Relaxed structures from a DFT study of an O vacancy near the interface of monoclinic HfO2(001) on amorphous SiO2

They can include metastable forms and reference structures, such as a clean host or a free molecule. Learned potentials proposed many of the starting structures, and made any amorphous part.

A periodic cell (Hf50O177Si39, charge +1, net moment 1 μB), relaxed in r2SCAN:
266
Lattice="11.4649 0 0 0.1224 11.5557 0 0 0 26.6217" pbc="T T T"
O 0.555 4.063 0.03
O 0.873 6.722 0.013
O 10.497 1.835 0.087
O 2.834 8.552 0.146
O 8.167 8.746 0.089
O 3.46 11.279 0.065
O 6.104 4.144 0.3
O 0.538 9.28 0.419
O 2.795 2.264 0.529
O 9.639 5.18 0.542
O 7.458 0.259 0.623
O 5.572 7.037 0.671
Hf 5.691 11.392 0.709
Hf 3.694 6.793 0.995
Hf 10.043 9.16 1.119
Hf 0.786 2.226 1.213
Hf 7.707 4.493 1.237
Hf 9.111 0.841 1.406
Hf 4.707 3.163 1.394
Hf 0.132 5.58 1.55
Hf 2.417 10.09 1.554
Hf 6.895 8.002 1.693
O 1.196 0.297 1.768
O 8.296 2.699 1.8
O 3.667 4.918 1.777
O 10.541 7.348 1.889
O 5.936 9.737 1.923
O 5.479 1.435 2.369
O 10.143 10.712 2.412
O 0.928 3.775 2.524
O 7.771 6.173 2.455
O 3.339 8.361 2.572
O 10.829 1.746 2.737
O 1.688 6.305 2.736
O 3.881 10.956 2.749
O 6.302 4.024 2.828
O 8.63 8.705 2.772
O 3.547 2.858 3.238
O 10.37 5.144 3.237
O 1.234 9.721 3.227
O 8.157 0.57 3.291
O 5.89 7.565 3.45
Hf 0.243 0.024 3.675
Hf 7.155 2.309 3.71
Hf 2.625 4.636 3.684
Hf 9.502 6.968 3.719
Hf 4.862 9.355 3.759
Hf 3.993 1.056 4.038
Hf 1.796 7.931 4.124
Hf 10.878 3.368 4.158
Hf 6.327 5.686 4.188
Hf 8.661 10.327 4.154
O 1.961 0.776 4.405
O 8.871 3.053 4.496
O 4.328 5.395 4.475
O 11.239 7.591 4.509
O 6.668 10.016 4.491
O 5.882 1.321 5.039
O 10.563 10.575 5.045
O 1.33 3.648 5.091
O 8.236 5.941 5.109
O 3.67 8.257 5.157
O 11.175 1.483 5.335
O 4.383 10.739 5.34
O 6.617 3.789 5.389
O 2.066 6.096 5.379
O 8.971 8.394 5.388
O 3.611 2.047 5.902
O 1.378 8.986 5.891
O 10.512 4.387 5.956
O 5.967 6.605 6.045
O 8.285 11.313 5.953
Hf 1.61 1.747 6.3
Hf 10.868 8.629 6.343
Hf 6.277 10.966 6.327
Hf 8.495 4.061 6.362
Hf 3.936 6.363 6.381
Hf 9.925 0.431 6.729
Hf 5.329 2.758 6.732
Hf 0.787 5.07 6.79
Hf 7.715 7.356 6.805
Hf 3.115 9.659 6.751
O 2.149 11.453 7.038
O 8.983 2.245 7.132
O 4.38 4.542 7.137
O 6.726 9.13 7.11
O 11.326 6.863 7.212
O 10.894 10.276 7.638
O 6.218 1.053 7.666
O 1.665 3.355 7.706
O 8.587 5.656 7.766
O 4.014 7.959 7.766
O 4.786 10.524 7.933
O 0.111 1.294 7.951
O 7.027 3.629 8
O 2.451 5.923 8.026
O 9.364 8.196 8.036
O 8.847 0.091 8.528
O 4.284 2.438 8.543
O 2.008 9.299 8.495
O 11.169 4.715 8.615
O 6.678 7.038 8.686
Hf 7.921 1.878 8.92
Hf 1.097 11.117 8.887
Hf 3.33 4.217 8.984
Hf 5.674 8.81 8.957
Hf 10.238 6.52 9.077
Hf 4.708 0.604 9.301
Hf 0.168 2.902 9.383
Hf 9.387 9.832 9.369
Hf 7.108 5.21 9.451
Hf 2.502 7.56 9.464
O 2.712 0.255 9.67
O 7.398 9.544 9.728
O 9.645 2.446 9.871
O 5.1 4.893 9.864
O 0.536 7.108 9.914
O 11.269 10.134 10.204
O 6.599 0.846 10.259
O 2.033 3.182 10.302
O 8.978 5.383 10.4
O 4.441 7.737 10.395
O 0.466 0.998 10.548
O 7.341 3.297 10.545
O 5.141 10.238 10.516
O 2.836 5.611 10.634
O 9.696 7.926 10.725
O 4.322 1.621 11.078
O 2.12 8.847 11.102
O 8.974 10.96 11.141
O 11.261 3.872 11.262
Hf 2.316 1.214 11.542
O 6.722 6.113 11.52
Hf 9.221 3.627 11.607
Hf 4.714 5.92 11.643
Hf 7.065 10.467 11.614
Hf 0.118 8.258 11.714
Hf 6.136 2.199 11.81
Hf 10.757 11.544 11.84
Hf 3.863 9.471 11.911
Hf 1.56 4.598 12.043
Hf 8.414 7.032 12.39
O 7.526 8.761 12.37
O 3.028 11.146 12.356
O 5.009 3.856 12.497
O 1.468 6.883 12.568
O 11.006 9.839 12.709
O 9.643 1.665 12.802
O 7.217 0.672 12.886
O 2.541 2.894 12.851
O 4.011 7.715 13.008
O 0.704 0.667 13.146
O 7.612 3.078 13.061
O 9.359 4.945 13.096
O 5.462 10.51 13.091
O 10.486 7.081 13.174
O 3.288 5.398 13.277
O 4.776 1.594 13.617
Si 3.998 3.101 13.556
Si 2.715 6.891 13.598
Si 8.254 1.709 13.662
O 0.481 4.79 13.663
Si 10.592 5.595 13.947
Si 5.032 0.043 14.254
O 1.597 9.831 14.266
O 8.06 6.931 14.36
Si 0.837 11.302 14.47
O 10.786 11.05 15.045
O 3.88 3.527 15.064
O 2.285 7.408 15.072
O 3.929 11.016 15.091
O 8.204 1.678 15.284
O 6.142 0.243 15.396
O 10.405 5.41 15.544
Si 1.587 8.803 15.537
O 8.934 9.142 15.503
O 1.531 0.423 15.716
Si 8.21 7.693 15.758
O 11.496 8.653 15.929
Si 10.325 9.793 15.978
Si 6.887 1.389 16.244
Si 2.9 11.118 16.318
O 5.992 2.743 16.428
O 6.752 7.88 16.409
Si 4.6 3.588 16.496
O 2.415 9.6 16.695
O 4.781 5.162 16.794
O 9.03 6.949 16.973
Si 10.246 5.892 17.078
O 3.524 2.973 17.521
O 10.186 10.334 17.478
O 3.421 0.319 17.579
O 0.147 6.601 17.579
O 7.192 0.792 17.714
O 4.556 7.717 17.654
Si 6.063 8.333 17.782
Si 4.191 6.156 17.935
O 6.283 9.922 17.872
O 2.611 5.99 18.115
O 9.99 4.725 18.217
Si 3.062 1.693 18.373
O 1.482 1.7 18.675
Si 7.006 11.092 18.724
Si 1.199 6.375 18.777
Si 10.034 10.58 19.052
O 6.638 7.715 19.187
O 4.953 5.686 19.283
O 10.721 0.363 19.437
O 8.441 10.682 19.378
O 3.941 1.74 19.712
Si 10.694 4.391 19.671
O 0.644 5.182 19.717
O 1.346 7.716 19.652
Si 0.357 1.472 19.823
O 10.984 2.836 19.947
O 10.728 9.366 19.881
O 5.926 11.401 19.886
Si 6.127 6.46 20.068
O 7.371 5.483 20.342
Si 0.704 8.924 20.481
O 1.783 10.144 20.456
Si 4.783 0.79 20.699
O 9.786 4.857 20.934
O 1.152 1.03 21.191
O 5.462 6.849 21.511
O 5.781 1.717 21.554
Si 8.318 4.998 21.554
Si 2.153 11.264 21.58
O 3.762 11.549 21.57
O 5.189 4.217 22.008
O 0.501 8.501 22.043
O 7.721 3.58 22.128
Si 6.215 3.014 22.379
Si 5.013 5.725 22.584
O 8.302 6.133 22.741
O 1.644 10.648 23.023
O 3.538 5.884 23.168
Si 0.741 9.329 23.405
O 6.058 2.518 23.926
O 5.97 5.834 23.889
Si 7.39 6.538 24.023
O 10.775 9.698 24.078
O 10.184 0.652 24.306
O 1.685 4.693 24.321
O 7.211 8.112 24.299
O 11.256 2.955 24.395
O 8.293 10.408 24.52
O 3.534 1.432 24.587
Si 3.188 5.181 24.591
O 1.416 8.404 24.55
O 10.652 5.441 24.726
Si 9.824 10.753 24.826
Si 4.802 2.442 24.914
O 4.106 3.893 24.971
Si 0.331 4.338 25.044
Si 11.114 1.59 25.195
Si 7.359 9.355 25.33
O 8.078 5.9 25.368
O 1.14 1.051 25.683
Si 9.637 6.084 25.797
O 3.33 6.186 25.805
O 6.019 10.069 25.829
Si 2.776 1.069 25.975
Si 1.373 8.171 26.143
O 5.212 1.802 26.374
O 9.968 10.794 26.447

A periodic cell (Hf50O177Si39, charge +2), relaxed in r2SCAN:
266
Lattice="11.4649 0 0 0.1224 11.5557 0 0 0 26.6217" pbc="T T T"
O 0.649 4.28 0.126
O 2.935 8.581 0.123
O 8.302 8.719 0.168
O 10.411 1.926 0.282
O 6.053 4.059 0.311
O 0.564 9.193 0.384
O 2.746 2.296 0.496
O 9.564 4.765 0.484
O 7.472 0.233 0.623
Hf 5.753 11.364 0.621
O 5.72 6.963 0.66
Hf 3.833 6.803 0.97
Hf 10.092 9.187 1.176
Hf 0.763 2.24 1.252
Hf 7.622 4.464 1.289
Hf 4.633 3.117 1.378
Hf 9.085 0.846 1.523
Hf 2.404 10.137 1.526
Hf 11.461 5.541 1.708
Hf 6.944 8.017 1.73
O 1.138 0.325 1.764
O 3.648 4.952 1.766
O 10.474 7.281 1.795
O 8.191 2.662 1.878
O 5.918 9.727 1.899
O 5.43 1.421 2.342
O 7.783 6.16 2.483
O 3.318 8.323 2.549
O 10.116 10.712 2.485
O 0.849 3.741 2.599
O 1.581 6.275 2.749
O 3.849 10.952 2.696
O 10.788 1.713 2.806
O 8.653 8.693 2.814
O 6.23 4.027 2.863
O 3.481 2.85 3.21
O 1.192 9.71 3.17
O 8.098 0.55 3.344
O 10.29 5.115 3.288
O 5.869 7.553 3.431
Hf 0.222 0.009 3.714
Hf 7.112 2.318 3.746
Hf 2.592 4.64 3.694
Hf 4.833 9.344 3.741
Hf 9.439 6.965 3.776
Hf 3.967 1.05 4.032
Hf 1.773 7.929 4.111
Hf 10.852 3.314 4.235
Hf 6.291 5.678 4.215
Hf 8.635 10.316 4.21
O 1.944 0.759 4.406
O 8.839 3.028 4.534
O 4.294 5.387 4.478
O 11.203 7.602 4.473
O 6.64 9.987 4.492
O 5.844 1.305 5.041
O 1.319 3.648 5.121
O 8.211 5.938 5.138
O 3.65 8.252 5.142
O 10.546 10.574 5.082
O 4.351 10.733 5.307
O 11.17 1.476 5.372
O 6.592 3.785 5.405
O 2.038 6.103 5.369
O 8.95 8.384 5.41
O 3.592 2.05 5.884
O 1.354 8.994 5.857
O 10.487 4.373 5.988
O 8.257 11.289 5.99
O 5.937 6.599 6.052
Hf 1.606 1.737 6.328
Hf 6.24 10.953 6.333
Hf 8.467 4.045 6.398
Hf 3.905 6.356 6.391
Hf 10.855 8.622 6.356
Hf 5.305 2.746 6.749
Hf 3.095 9.648 6.748
Hf 9.907 0.417 6.772
Hf 0.775 5.059 6.811
Hf 7.689 7.345 6.84
O 2.141 11.442 7.04
O 8.969 2.232 7.149
O 4.36 4.534 7.137
O 6.699 9.117 7.109
O 11.314 6.856 7.203
O 6.2 1.036 7.67
O 1.651 3.338 7.72
O 10.88 10.253 7.657
O 8.57 5.639 7.791
O 3.996 7.95 7.761
O 4.76 10.514 7.919
O 0.102 1.274 7.965
O 7.006 3.612 8.01
O 2.434 5.911 8.022
O 9.348 8.18 8.038
O 4.258 2.422 8.537
O 1.983 9.279 8.476
O 8.847 0.085 8.553
O 11.165 4.71 8.626
O 6.663 7.029 8.696
Hf 7.91 1.868 8.941
Hf 1.092 11.103 8.903
Hf 3.32 4.209 8.995
Hf 5.659 8.804 8.964
Hf 10.229 6.512 9.09
Hf 4.698 0.592 9.31
Hf 0.16 2.891 9.4
Hf 9.384 9.81 9.387
Hf 7.096 5.199 9.477
Hf 2.495 7.553 9.471
O 2.705 0.237 9.673
O 7.387 9.542 9.715
O 9.637 2.444 9.873
O 5.09 4.878 9.863
O 0.532 7.098 9.914
O 11.272 10.124 10.216
O 6.593 0.834 10.263
O 2.032 3.172 10.307
O 8.975 5.393 10.427
O 4.437 7.728 10.391
O 5.132 10.232 10.51
O 0.46 0.99 10.552
O 7.339 3.289 10.552
O 2.83 5.608 10.631
O 9.695 7.935 10.709
O 4.318 1.617 11.072
O 2.124 8.846 11.092
O 8.975 10.939 11.15
O 11.26 3.859 11.267
Hf 2.31 1.205 11.55
O 6.712 6.089 11.51
Hf 9.223 3.613 11.623
Hf 7.066 10.451 11.615
Hf 4.706 5.91 11.65
Hf 0.124 8.255 11.715
Hf 6.134 2.184 11.818
Hf 3.867 9.463 11.917
Hf 10.757 11.532 11.851
Hf 1.564 4.588 12.047
O 7.513 8.73 12.342
Hf 8.419 7.009 12.366
O 3.041 11.139 12.355
O 5.008 3.844 12.491
O 1.476 6.888 12.574
O 11.008 9.827 12.718
O 9.647 1.659 12.795
O 7.224 0.659 12.886
O 2.542 2.883 12.852
O 4.022 7.698 13.001
O 0.72 0.661 13.135
O 7.611 3.064 13.063
O 9.371 4.917 13.113
O 10.49 7.06 13.13
O 5.478 10.5 13.082
O 3.288 5.388 13.275
O 4.777 1.577 13.607
Si 4 3.085 13.552
Si 2.724 6.885 13.603
Si 8.261 1.698 13.662
O 0.491 4.781 13.659
Si 10.607 5.594 13.938
Si 5.048 0.029 14.252
O 8.088 6.905 14.328
O 1.619 9.828 14.256
Si 0.867 11.303 14.465
O 10.815 11.057 15.034
O 3.892 3.511 15.057
O 2.308 7.408 15.077
O 3.955 10.964 15.074
O 8.227 1.668 15.28
O 6.147 0.258 15.397
O 8.953 9.137 15.436
O 10.46 5.462 15.538
Si 1.602 8.802 15.531
O 1.576 0.43 15.694
Si 8.23 7.691 15.714
O 11.505 8.643 15.893
Si 10.336 9.785 15.938
Si 6.907 1.398 16.24
O 6.759 7.875 16.332
Si 2.932 11.11 16.302
O 6.027 2.763 16.416
Si 4.634 3.608 16.477
O 4.794 5.192 16.736
O 2.413 9.607 16.697
O 9.041 6.969 16.95
Si 10.274 5.934 17.069
O 10.174 10.308 17.44
O 3.491 0.329 17.532
O 3.569 3.002 17.517
O 0.149 6.663 17.616
O 4.596 7.738 17.637
O 7.223 0.798 17.705
Si 6.117 8.32 17.729
O 6.371 9.901 17.831
Si 4.215 6.176 17.892
O 2.633 6.035 18.078
O 10.03 4.728 18.166
Si 3.124 1.696 18.334
O 1.542 1.675 18.618
Si 7.061 11.079 18.695
Si 1.231 6.385 18.777
Si 10.072 10.561 19.014
O 6.729 7.658 19.099
O 4.985 5.671 19.225
O 10.793 0.325 19.385
O 8.49 10.69 19.373
Si 10.75 4.358 19.598
O 4.002 1.737 19.673
O 0.702 5.14 19.665
O 1.383 7.678 19.725
Si 0.414 1.449 19.756
O 10.772 9.342 19.83
O 5.96 11.356 19.843
O 11.024 2.8 19.858
Si 6.2 6.413 19.977
O 7.411 5.391 20.253
O 1.829 10.141 20.434
Si 0.735 8.934 20.473
Si 4.847 0.776 20.643
O 9.844 4.793 20.87
O 1.21 1.039 21.136
O 5.566 6.829 21.428
O 5.868 1.692 21.484
Si 8.372 4.933 21.463
Si 2.226 11.284 21.526
O 3.831 11.553 21.528
O 5.262 4.192 21.964
O 7.778 3.542 22.116
O 0.483 8.599 22.055
Si 6.267 2.974 22.338
Si 5.119 5.716 22.5
O 8.391 6.093 22.623
O 1.763 10.704 22.997
O 3.637 5.87 23.089
Si 0.819 9.434 23.382
O 6.05 5.846 23.82
O 6.044 2.445 23.875
Si 7.559 6.34 23.987
O 10.949 9.911 24.155
O 10.046 0.818 24.434
O 1.768 4.869 24.42
O 3.434 1.5 24.516
Si 3.36 5.218 24.539
O 7.515 7.869 24.49
O 1.503 8.44 24.485
O 8.415 10.304 24.562
O 10.184 3.345 24.814
Si 4.784 2.393 24.86
O 4.167 3.883 24.939
Si 9.887 10.844 24.903
O 10.788 5.789 24.957
O 8.194 5.306 25.093
Si 10.784 1.928 25.309
Si 7.511 9.229 25.37
Si 9.656 4.754 25.469
Si 0.774 5.363 25.535
O 0.945 1.572 25.561
O 3.534 6.237 25.746
O 6.138 9.938 25.826
Si 2.583 1.189 25.859
Si 1.51 8.255 26.067
O 5.162 1.709 26.313
O 1.086 6.7 26.482
O 10.027 10.841 26.53
O 3.098 11.312 26.506

A periodic cell (Hf50O177Si39, charge +1, net moment 1 μB), relaxed in r2SCAN:
266
Lattice="11.4649 0 0 0.1224 11.5557 0 0 0 26.6217" pbc="T T T"
O 10.516 1.807 0.012
O 8.086 8.743 0.033
O 3.483 11.213 0.075
O 9.63 5.226 0.218
O 2.554 8.343 0.21
O 6.331 4.146 0.334
O 0.417 9.297 0.394
O 2.799 2.215 0.575
O 5.416 7.087 0.569
O 7.461 0.184 0.697
Hf 5.68 11.361 0.793
Hf 9.942 9.121 1.123
Hf 0.765 2.246 1.194
Hf 3.592 6.771 1.16
Hf 7.924 4.435 1.265
Hf 9.144 0.783 1.395
Hf 4.848 3.178 1.445
Hf 11.506 5.4 1.499
Hf 2.37 10.069 1.535
Hf 6.828 7.911 1.604
O 1.176 0.263 1.771
O 8.362 2.616 1.834
O 10.481 7.283 1.836
O 3.83 4.897 1.863
O 5.948 9.671 1.931
O 5.529 1.402 2.417
O 7.779 6.148 2.397
O 10.139 10.649 2.415
O 1.036 3.747 2.537
O 1.747 6.287 2.601
O 3.335 8.38 2.563
O 10.831 1.697 2.735
O 8.57 8.668 2.749
O 3.903 10.934 2.716
O 6.377 3.963 2.847
O 10.336 5.098 3.187
O 1.231 9.689 3.215
O 8.188 0.522 3.31
O 3.621 2.841 3.261
O 5.834 7.481 3.377
Hf 7.185 2.244 3.737
Hf 2.644 4.6 3.671
Hf 9.492 6.951 3.68
Hf 4.877 9.322 3.747
Hf 0.375 11.554 3.67
Hf 4.005 1.028 4.042
Hf 10.894 3.32 4.135
Hf 1.786 7.89 4.099
Hf 6.327 5.639 4.171
Hf 8.662 10.279 4.151
O 1.973 0.75 4.401
O 8.898 3.017 4.502
O 4.348 5.335 4.513
O 11.24 7.556 4.47
O 6.669 9.964 4.5
O 10.567 10.542 5.042
O 5.892 1.278 5.063
O 1.339 3.61 5.09
O 8.232 5.912 5.069
O 3.669 8.218 5.134
O 11.182 1.457 5.33
O 2.062 6.064 5.33
O 4.385 10.703 5.328
O 6.636 3.749 5.403
O 8.98 8.361 5.367
O 3.622 2.013 5.914
O 10.522 4.377 5.918
O 1.381 8.95 5.866
O 5.973 6.598 6.021
O 8.288 11.279 5.953
Hf 1.617 1.724 6.298
Hf 10.872 8.609 6.326
Hf 6.277 10.946 6.328
Hf 8.512 4.035 6.351
Hf 3.941 6.339 6.363
Hf 9.927 0.402 6.723
Hf 5.337 2.735 6.74
Hf 3.116 9.632 6.733
Hf 0.788 5.043 6.772
Hf 7.715 7.336 6.785
O 2.151 11.425 7.031
O 8.995 2.225 7.133
O 4.396 4.526 7.145
O 6.734 9.11 7.11
O 11.326 6.838 7.185
O 10.899 10.251 7.629
O 6.224 1.031 7.676
O 1.673 3.334 7.707
O 8.588 5.643 7.737
O 4.018 7.943 7.751
O 0.118 1.272 7.95
O 4.785 10.508 7.926
O 7.041 3.608 8.004
O 2.451 5.909 7.996
O 9.367 8.179 8.019
O 8.851 0.072 8.522
O 2.005 9.28 8.475
O 4.293 2.426 8.557
O 11.167 4.691 8.592
O 6.682 7.021 8.671
Hf 7.928 1.859 8.922
Hf 5.678 8.794 8.948
Hf 1.106 11.099 8.885
Hf 3.332 4.207 8.973
Hf 10.238 6.503 9.056
Hf 4.708 0.587 9.306
Hf 0.171 2.884 9.381
Hf 7.115 5.194 9.434
Hf 2.501 7.547 9.446
Hf 9.384 9.812 9.363
O 2.713 0.246 9.678
O 7.395 9.534 9.727
O 9.65 2.425 9.876
O 5.105 4.888 9.855
O 0.531 7.105 9.887
O 11.266 10.124 10.197
O 6.598 0.84 10.263
O 2.039 3.17 10.313
O 8.984 5.355 10.361
O 4.44 7.726 10.382
O 7.344 3.287 10.548
O 5.139 10.229 10.509
O 0.473 0.991 10.551
O 2.832 5.604 10.605
O 9.686 7.919 10.709
O 4.326 1.596 11.098
O 2.118 8.851 11.075
O 8.972 10.96 11.132
O 11.26 3.867 11.25
O 6.728 6.12 11.511
Hf 2.318 1.22 11.56
Hf 9.22 3.627 11.6
Hf 4.718 5.923 11.616
Hf 7.058 10.48 11.607
Hf 0.104 8.268 11.685
Hf 6.136 2.202 11.813
Hf 10.751 11.551 11.834
Hf 3.85 9.479 11.9
Hf 1.566 4.592 12.027
Hf 8.388 7.05 12.418
O 7.517 8.781 12.38
O 3.008 11.142 12.365
O 5.014 3.864 12.467
O 1.452 6.884 12.526
O 11.001 9.844 12.696
O 9.64 1.668 12.802
O 7.214 0.679 12.889
O 2.558 2.908 12.891
O 3.992 7.734 13.003
O 7.614 3.083 13.069
O 9.347 4.973 13.073
O 5.448 10.541 13.077
O 0.695 0.674 13.154
O 3.28 5.411 13.234
O 10.466 7.111 13.17
Si 4.024 3.151 13.576
O 0.472 4.801 13.636
Si 2.694 6.898 13.563
O 4.766 1.624 13.666
Si 8.253 1.712 13.666
Si 10.592 5.618 13.914
Si 5.02 0.052 14.263
O 1.576 9.821 14.253
O 7.977 6.951 14.38
Si 0.822 11.293 14.467
O 4.053 3.721 15.047
O 2.237 7.383 15.039
O 10.765 11.048 15.034
O 3.923 10.999 15.092
O 8.202 1.663 15.288
O 6.136 0.227 15.404
O 10.406 5.455 15.507
Si 1.549 8.778 15.511
O 8.892 9.147 15.487
O 1.521 0.389 15.725
Si 8.15 7.712 15.781
O 11.455 8.645 15.898
Si 10.289 9.789 15.956
Si 6.896 1.359 16.257
Si 2.885 11.066 16.315
O 6.008 2.708 16.482
Si 4.635 3.58 16.541
O 6.734 7.929 16.512
O 2.392 9.549 16.675
Si 10.22 5.912 17.037
O 8.989 6.946 16.964
O 4.849 5.077 17.096
O 3.456 2.863 17.369
O 10.14 10.317 17.46
O 3.394 0.229 17.605
O 0.085 6.651 17.589
O 7.212 0.746 17.717
O 4.515 7.686 17.692
Si 6.001 8.335 17.882
O 6.178 9.931 18.002
O 9.98 4.689 18.111
O 2.533 5.96 18.061
Si 4.121 6.155 18.074
Si 3.027 1.643 18.317
O 1.446 1.658 18.611
Si 1.149 6.381 18.763
Si 6.982 11.103 18.778
Si 10.004 10.558 19.034
O 6.512 7.734 19.323
O 10.682 0.346 19.412
O 8.418 10.642 19.399
O 3.912 1.781 19.648
Si 10.645 4.368 19.577
O 4.668 5.87 19.573
O 1.357 7.71 19.649
O 0.573 5.191 19.694
Si 0.321 1.461 19.761
O 10.729 9.35 19.845
O 10.954 2.823 19.861
O 5.971 11.538 19.965
O 7.164 5.418 20.314
Si 5.982 6.513 20.25
O 1.78 10.158 20.436
Si 0.706 8.932 20.452
Si 4.749 0.902 20.707
O 9.664 4.808 20.778
O 1.116 1.058 21.135
Si 8.244 5.047 21.453
Si 2.122 11.307 21.543
O 3.603 0.072 21.553
O 5.646 1.917 21.579
O 5.564 6.895 21.792
O 0.482 8.524 22.016
O 7.663 3.697 22.197
O 5.123 4.349 22.38
O 8.402 6.352 22.442
Si 6.17 3.112 22.501
Si 5.261 5.844 22.998
O 1.568 10.712 22.981
Si 0.696 9.378 23.361
O 3.932 6.173 23.83
Si 7.745 6.846 23.84
O 6.075 2.51 24.015
O 1.957 4.515 24.146
O 6.513 5.815 24.055
O 7.087 8.293 24.135
O 10.716 9.642 24.076
O 10.219 0.589 24.275
O 0.11 2.699 24.259
O 10.842 5.118 24.409
O 1.439 8.498 24.504
O 8.244 10.49 24.519
O 3.562 1.501 24.678
Si 0.576 4.117 24.839
Si 9.787 10.735 24.822
Si 3.244 5.157 24.884
O 8.962 6.837 24.921
Si 4.854 2.455 25.047
Si 11.206 1.454 25.174
O 4.247 3.944 25.324
Si 7.285 9.427 25.289
Si 10.183 6.039 25.533
O 1.179 0.862 25.724
O 5.959 10.125 25.829
Si 2.794 1.029 26.034
Si 1.133 8.193 26.049
O 11.498 6.908 26.13
O 2.743 5.952 26.173
O 9.922 10.775 26.443
O 5.285 1.783 26.473
O 0.677 4.046 26.487
